Relaxed structures from a DFT study of gaseous Sb(OMe)2; name: dimethoxoantimony

They can include metastable forms and fragments. An ion may have rearranged or come apart. Learned potentials proposed many of the starting structures.

The neutral form of Sb(OMe)2 (2 C, 6 H, 2 O and 1 Sb atoms, doublet), relaxed in ωB97X-D3(BJ):
11
pbc="F F F"
Sb 1.406 0.145 1.52
C -1.42 -0.494 1.026
O -0.133 -1.034 1.284
H -1.385 0.307 0.279
H -1.87 -0.095 1.942
H -2.055 -1.298 0.646
C 1.088 0.459 -1.384
O 1.189 1.144 -0.145
H 0.407 -0.396 -1.324
H 2.069 0.1 -1.716
H 0.704 1.161 -2.128

The cation of Sb(OMe)2 (2 C, 6 H, 2 O and 1 Sb atoms, charge +1, singlet), relaxed in ωB97X-D3(BJ):
11
pbc="F F F"
Sb 0.418 0.355 1.652
C -2.24 -0.027 0.285
O -1.426 0.244 1.455
H -2.847 -0.901 0.516
H -1.62 -0.207 -0.592
H -2.879 0.842 0.133
C 2.193 -0.063 -0.712
O 0.866 0.008 -0.137
H 2.308 -1.055 -1.147
H 2.971 0.107 0.037
H 2.255 0.696 -1.49

The anion of Sb(OMe)2 (2 C, 6 H, 2 O and 1 Sb atoms, charge -1, singlet), relaxed in ωB97X-D3(BJ):
11
pbc="F F F"
Sb 1.326 0.131 1.434
C -1.518 -0.558 1.16
O -0.24 -1.122 1.095
H -1.675 0.203 0.38
H -1.708 -0.07 2.13
H -2.272 -1.349 1.018
C 1.226 0.53 -1.476
O 0.999 1.196 -0.268
H 0.543 -0.323 -1.613
H 2.253 0.135 -1.547
H 1.067 1.229 -2.313
